Relaxed surfaces of Ga2O3 (Fddd)

Miller indices refer to the conventional cell with roughly a = 8.1 Å, b = 5.7 Å, c = 17.2 Å. A slab's termination, or an adsorbate's site, needn't be the most stable one. Unless it was free, the lattice is the bulk crystal's, which may come from another functional.

A (103) slab (40 Ga and 60 O atoms), relaxed in r2SCAN with the first 48 atoms held:
100
Lattice="5.7973 0 0 0 15.098 0 0 0 28.1651" pbc="T T F"
Ga 3.623 2.006 11.61
Ga 2.174 9.555 11.61
Ga 2.174 4.617 11.747
Ga 0.725 7.097 11.694
Ga 3.623 12.166 11.747
Ga 5.073 14.646 11.694
Ga 0.725 2.16 11.831
Ga 5.073 9.709 11.831
O 2.275 2.953 12.748
O 3.522 10.502 12.748
O 0.604 0.391 12.901
O 3.744 0.391 12.901
O 4.972 2.747 12.891
O 0.826 5.583 12.911
O 2.053 7.94 12.901
O 5.193 7.94 12.901
O 0.826 10.296 12.891
O 4.972 13.132 12.911
O 3.522 5.378 13.055
O 2.275 12.927 13.055
Ga 5.073 6.171 13.972
Ga 0.725 13.72 13.972
Ga 5.073 1.234 14.109
Ga 3.623 3.713 14.056
Ga 0.725 8.783 14.109
Ga 2.174 11.262 14.056
Ga 2.174 6.325 14.193
Ga 3.623 13.874 14.193
O 0.624 7.118 15.11
O 5.174 14.667 15.11
O 3.724 2.2 15.274
O 2.295 4.556 15.264
O 4.952 4.556 15.264
O 3.724 6.912 15.254
O 2.073 9.749 15.274
O 0.846 12.105 15.264
O 3.502 12.105 15.264
O 2.073 14.461 15.254
O 0.624 1.994 15.417
O 5.174 9.543 15.417
Ga 2.174 2.787 16.334
Ga 3.623 10.336 16.334
Ga 0.725 0.33 16.418
Ga 5.073 7.879 16.418
Ga 3.623 5.399 16.471
Ga 2.174 12.948 16.471
Ga 5.073 2.941 16.555
Ga 0.725 10.49 16.555
Ga 0.914 14.247 7.357
O 5.721 0.516 7.883
O 0.748 12.539 8.016
O 3.728 11.99 8.329
O 2.405 14.651 8.323
O 0.595 4.566 8.355
O 3.525 5.989 8.397
Ga 2.22 4.868 8.988
Ga 2.313 13.072 9.337
Ga 3.584 10.531 9.391
Ga 5.236 12.722 9.37
Ga 0.949 0.624 9.46
Ga 5.233 4.615 9.787
Ga 3.654 7.024 9.9
O 3.508 3.884 10.272
O 3.533 8.898 10.258
O 0.647 13.895 10.29
O 2.277 11.348 10.488
O 3.829 13.591 10.501
O 2.069 1.403 10.649
O 2.12 6.213 10.642
O 5.165 6.328 10.59
O 4.966 11.193 10.57
O 5.164 1.207 10.677
O 0.659 8.835 10.766
O 0.707 3.789 10.878
O 2.192 1.157 17.287
O 2.24 11.21 17.399
O 0.83 3.544 17.516
O 3.532 3.74 17.488
O 0.778 13.832 17.523
O 3.73 8.852 17.595
O 3.531 13.717 17.575
O 4.867 6.454 17.664
O 0.622 8.696 17.677
O 5.188 1.063 17.893
O 2.252 6.15 17.875
O 5.163 11.147 17.908
Ga 5.042 13.021 18.265
Ga 3.463 0.332 18.378
Ga 1.95 4.323 18.705
Ga 0.585 6.973 18.828
Ga 3.46 7.323 18.795
Ga 5.112 9.514 18.774
Ga 0.679 0.078 19.177
O 2.304 0.381 19.81
O 0.494 5.394 19.842
O 4.968 8.054 19.837
O 5.171 14.056 19.768
O 2.151 7.506 20.149
O 2.975 4.431 20.282
Ga 1.985 5.798 20.808

A (013) slab (48 Ga and 72 O atoms), relaxed in r2SCAN:
120
Lattice="8.2533 0 0 0 12.26 0 0 0 24.4405" pbc="T T F"
O 0.804 1.241 6.767
O 7.439 3.223 6.808
O 3.323 7.37 6.767
O 4.941 9.353 6.808
O 0.875 5.228 7.045
O 3.252 11.358 7.045
O 5.353 0.973 7.076
Ga 0.997 3.186 7.135
Ga 7.101 5.077 7.136
O 7.027 7.103 7.076
Ga 3.13 9.316 7.135
Ga 5.279 11.207 7.136
Ga 2.54 0.83 7.237
Ga 7.238 1.16 7.169
O 2.81 2.744 7.179
O 5.227 5.275 7.167
Ga 1.587 6.96 7.237
Ga 5.142 7.29 7.169
O 1.317 8.874 7.179
O 7.153 11.405 7.167
O 3.196 0.963 9.041
Ga 5.18 1.138 9.035
Ga 5.041 5.087 9.018
O 0.931 7.093 9.041
Ga 7.2 7.268 9.035
Ga 7.339 11.217 9.018
Ga 3.048 3.082 9.075
O 7.231 5.27 9.065
Ga 1.079 9.212 9.075
O 5.149 11.4 9.065
O 7.114 0.961 9.178
O 1.074 3.275 9.168
O 3.022 5.071 9.193
O 5.266 7.091 9.178
O 3.052 9.405 9.168
O 1.105 11.201 9.193
O 4.985 3.075 9.267
O 7.395 9.205 9.267
Ga 0.856 5.199 9.384
Ga 3.271 11.329 9.384
O 5.004 5.099 11
O 7.376 11.229 11
Ga 1.022 2.961 11.124
O 3.049 3.162 11.057
Ga 3.104 9.091 11.124
O 1.078 9.292 11.057
Ga 7.181 1.006 11.164
O 5.25 1.165 11.197
Ga 3.074 5.152 11.182
Ga 5.199 7.136 11.164
O 7.13 7.295 11.197
Ga 1.053 11.282 11.182
O 0.893 1.027 11.327
O 7.206 2.997 11.299
Ga 5.132 3.143 11.278
O 1.137 4.972 11.258
O 3.233 7.157 11.327
O 5.174 9.127 11.299
Ga 7.248 9.273 11.278
O 2.99 11.102 11.258
O 7.206 1.077 13.141
O 0.893 3.047 13.113
O 5.174 7.207 13.141
O 3.233 9.177 13.113
Ga 5.132 0.931 13.163
O 5.25 2.909 13.244
O 2.99 5.232 13.183
Ga 7.248 7.061 13.163
O 7.13 9.039 13.244
O 1.137 11.362 13.183
Ga 1.022 1.113 13.317
Ga 7.181 3.068 13.277
Ga 1.053 5.052 13.259
Ga 3.104 7.243 13.317
Ga 5.199 9.198 13.277
Ga 3.074 11.182 13.259
O 3.049 0.912 13.383
O 7.376 5.105 13.44
O 1.078 7.042 13.383
O 5.004 11.235 13.44
Ga 3.271 5.005 15.057
Ga 0.856 11.135 15.057
O 4.985 0.999 15.174
O 1.105 5.133 15.248
O 7.395 7.129 15.174
O 3.022 11.263 15.248
O 1.074 0.799 15.273
O 7.114 3.113 15.263
O 3.052 6.929 15.273
O 5.266 9.243 15.263
Ga 3.048 0.992 15.366
Ga 5.18 2.936 15.405
O 3.196 3.111 15.4
O 5.149 4.934 15.375
Ga 7.339 5.117 15.422
Ga 1.079 7.122 15.366
Ga 7.2 9.066 15.405
O 0.931 9.241 15.4
O 7.231 11.064 15.375
Ga 5.041 11.247 15.422
Ga 2.54 3.244 17.204
Ga 1.587 9.374 17.204
Ga 0.997 0.888 17.305
O 2.81 1.33 17.262
Ga 7.238 2.914 17.272
O 7.153 4.929 17.274
Ga 5.279 5.127 17.305
Ga 3.13 7.018 17.305
O 1.317 7.459 17.262
Ga 5.142 9.044 17.272
O 5.227 11.059 17.274
Ga 7.101 11.257 17.305
O 5.353 3.101 17.364
O 3.252 4.976 17.396
O 7.027 9.231 17.364
O 0.875 11.106 17.396
O 7.439 0.851 17.632
O 4.941 6.981 17.632
O 0.804 2.833 17.673
O 3.323 8.963 17.673
